Relaxed structures: R-3m RbLaO2(10-14) on F-43m GaP(110)

3 cells of RbLaO2(10-14) on 4 of GaP(110), with [20-2-1] along [1-10]; the film is strained by −1.3% and −2.7% in the plane and +1.8% along its normal. The learned potential PET-MAD placed the film on the substrate, for up to three pairs of terminations. DFT then relaxed up to 6 Å on each side of the interface, with the rest of the substrate held and the rest of the film rigid, and the same atoms of each slab alone.

The interface (40 Ga, 21 La, 42 O, 40 P and 21 Rb atoms), relaxed in r2SCAN+rVV10:
164
Lattice="7.6854 0 0 0 10.8689 0 0 0 50.4" pbc="T T F"
P 3.837 1.202 6.543
P 7.679 1.202 6.543
P 3.837 6.637 6.543
P 7.679 6.637 6.543
Ga 1.916 2.338 7.144
Ga 5.758 2.338 7.144
Ga 1.916 7.773 7.144
Ga 5.758 7.773 7.144
Ga -0.001 0.001 8.593
Ga 3.842 0.001 8.593
Ga -0.001 5.435 8.593
Ga 3.842 5.435 8.593
P 1.919 4.078 8.679
P 5.762 4.078 8.679
P 1.919 9.512 8.679
P 5.762 9.512 8.679
P -0.001 1.336 10.57
P 3.842 1.336 10.57
Ga 1.922 2.704 10.607
Ga 5.765 2.704 10.607
P -0.001 6.77 10.57
P 3.842 6.77 10.57
Ga 1.922 8.138 10.607
Ga 5.765 8.138 10.607
Ga 0 0 12.506
Ga 3.843 0 12.506
P 1.921 4.076 12.506
P 5.764 4.076 12.506
Ga 0 5.434 12.506
Ga 3.843 5.434 12.506
P 1.921 9.51 12.506
P 5.764 9.51 12.506
P 0 1.359 14.428
P 3.843 1.359 14.428
Ga 1.921 2.717 14.428
Ga 5.764 2.717 14.428
P 0 6.793 14.428
P 3.843 6.793 14.428
Ga 1.921 8.152 14.428
Ga 5.764 8.152 14.428
Ga 0 0 16.349
Ga 3.843 0 16.349
P 1.921 4.076 16.349
P 5.764 4.076 16.349
Ga 0 5.434 16.349
Ga 3.843 5.434 16.349
P 1.921 9.51 16.349
P 5.764 9.51 16.349
P 0 1.359 18.27
P 3.843 1.359 18.27
Ga 1.921 2.717 18.27
Ga 5.764 2.717 18.27
P 0 6.793 18.27
P 3.843 6.793 18.27
Ga 1.921 8.152 18.27
Ga 5.764 8.152 18.27
P 1.932 4.089 20.184
P 5.756 4.091 20.186
Ga 0.003 5.439 20.191
P 1.922 9.475 20.218
P 5.758 9.469 20.209
Ga 3.843 10.837 20.152
Ga 7.679 10.832 20.151
Ga 3.842 5.474 20.258
P 3.846 1.382 22.049
P 7.68 1.403 22.019
Ga 1.93 2.735 22.109
Ga 5.749 2.765 22.132
P 0.004 6.799 22.155
Ga 1.965 8.12 22.179
Ga 5.728 8.111 22.163
P 3.841 6.723 22.296
Ga 0.017 10.557 23.525
Ga 3.855 10.544 23.58
Ga 7.664 5.01 23.657
P 1.9 3.87 24.121
P 5.791 9.433 24.149
P 5.736 3.893 24.159
P 1.92 9.436 24.206
Ga 3.806 5.287 24.317
O 3.664 5.879 26.06
Rb 6.048 7.587 26.904
Rb 6.093 0.406 27.029
La 2.187 7.676 27.142
La 2.211 3.904 27.23
La 2.31 0.343 27.298
O 3.746 2.18 27.321
Rb 6.085 3.926 27.297
O 3.741 9.372 27.318
O 0.677 5.782 27.525
O 0.642 9.397 27.543
O 0.682 2.186 27.573
O 2.141 4.009 29.629
O 2.127 7.563 29.554
O 2.086 0.337 29.664
La 0.514 5.795 29.924
La 0.48 9.393 29.929
Rb 4.342 2.127 30.023
La 0.514 2.159 29.976
Rb 4.373 5.808 30.027
Rb 4.346 9.402 29.98
O 6.628 0.356 30.247
O 6.598 3.978 30.243
O 6.589 7.575 30.249
O 0.378 2.151 32.44
O 0.378 5.774 32.44
O 0.378 9.397 32.44
La 6.467 0.35 32.705
Rb 2.621 0.355 32.708
Rb 2.621 3.978 32.708
La 6.467 3.973 32.705
Rb 2.621 7.6 32.708
La 6.467 7.596 32.705
O 4.863 2.171 32.971
O 4.863 5.794 32.971
O 4.863 9.417 32.971
O 6.306 0.34 35.176
O 6.306 3.963 35.176
O 6.306 7.586 35.176
Rb 0.863 2.166 35.444
La 4.709 2.161 35.441
Rb 0.863 5.789 35.444
La 4.709 5.784 35.441
Rb 0.863 9.412 35.444
La 4.709 9.407 35.441
O 3.106 0.36 35.706
O 3.106 3.983 35.706
O 3.106 7.606 35.706
O 4.549 2.151 37.911
O 4.549 5.774 37.911
O 4.549 9.397 37.911
La 2.952 0.35 38.177
Rb 6.792 0.355 38.179
La 2.952 3.973 38.177
Rb 6.792 3.978 38.179
La 2.952 7.596 38.177
Rb 6.792 7.6 38.179
O 1.349 2.171 38.442
O 1.349 5.794 38.442
O 1.349 9.417 38.442
O 2.825 0.354 40.633
O 2.825 3.977 40.633
O 2.825 7.6 40.633
La 1.263 2.166 40.95
Rb 5.042 2.167 40.889
La 1.263 5.789 40.95
Rb 5.042 5.79 40.889
La 1.263 9.412 40.95
Rb 5.042 9.413 40.889
O 7.321 0.356 41.2
O 7.321 3.979 41.2
O 7.321 7.602 41.2
O 1.057 2.165 43.346
O 1.057 5.787 43.346
O 1.057 9.411 43.346
La 7.074 0.356 43.547
La 7.074 3.979 43.547
La 7.074 7.602 43.547
O 5.594 2.163 43.672
O 5.594 5.786 43.672
O 5.594 9.409 43.672
Rb 3.311 0.357 43.914
Rb 3.311 3.98 43.914
Rb 3.311 7.603 43.914

The strained slab of R-3m RbLaO2(10-14) alone (21 La, 42 O and 21 Rb atoms), relaxed in r2SCAN+rVV10:
84
Lattice="7.6854 0 0 0 10.8689 0 0 0 30.24" pbc="T T F"
Rb 6.171 0.332 6.719
Rb 6.17 3.954 6.718
Rb 6.17 7.577 6.719
O 3.874 2.144 6.882
O 3.874 5.767 6.882
O 3.874 9.389 6.882
La 2.386 0.332 7.014
La 2.386 3.955 7.014
La 2.386 7.578 7.014
O 0.741 2.143 7.194
O 0.741 5.766 7.194
O 0.741 9.389 7.194
O 2.155 0.332 9.345
O 2.155 3.954 9.345
O 2.155 7.577 9.345
La 0.523 2.143 9.621
La 0.523 5.766 9.621
La 0.523 9.388 9.621
Rb 4.412 2.143 9.684
Rb 4.412 5.766 9.684
Rb 4.412 9.39 9.684
O 6.651 0.331 9.906
O 6.651 3.954 9.906
O 6.651 7.577 9.906
O 0.42 2.134 12.118
O 0.42 5.757 12.118
O 0.42 9.38 12.118
Rb 2.663 0.337 12.386
La 6.508 0.333 12.383
Rb 2.663 3.96 12.386
La 6.508 3.956 12.383
Rb 2.663 7.583 12.386
La 6.508 7.579 12.383
O 4.905 2.154 12.649
O 4.905 5.777 12.649
O 4.905 9.4 12.649
O 6.348 0.323 14.853
O 6.348 3.946 14.853
O 6.348 7.569 14.853
Rb 0.905 2.149 15.121
La 4.751 2.144 15.119
Rb 0.905 5.772 15.121
La 4.751 5.767 15.119
Rb 0.905 9.395 15.121
La 4.751 9.39 15.119
O 3.148 0.343 15.384
O 3.148 3.966 15.384
O 3.148 7.589 15.384
O 4.591 2.134 17.589
O 4.591 5.757 17.589
O 4.591 9.38 17.589
La 2.994 0.333 17.855
Rb 6.833 0.337 17.857
La 2.994 3.956 17.855
Rb 6.833 3.96 17.857
La 2.994 7.579 17.855
Rb 6.833 7.583 17.857
O 1.39 2.154 18.12
O 1.39 5.777 18.12
O 1.39 9.4 18.12
O 2.866 0.337 20.31
O 2.866 3.96 20.31
O 2.866 7.583 20.31
La 1.305 2.149 20.628
Rb 5.084 2.15 20.566
La 1.305 5.772 20.628
Rb 5.084 5.773 20.566
La 1.305 9.395 20.628
Rb 5.084 9.396 20.566
O 7.363 0.339 20.878
O 7.363 3.962 20.878
O 7.363 7.585 20.878
O 1.098 2.147 23.023
O 1.098 5.77 23.023
O 1.098 9.393 23.023
La 7.115 0.339 23.225
La 7.115 3.962 23.225
La 7.115 7.585 23.225
O 5.636 2.146 23.35
O 5.636 5.769 23.35
O 5.636 9.392 23.35
Rb 3.353 0.34 23.592
Rb 3.353 3.963 23.592
Rb 3.353 7.586 23.592
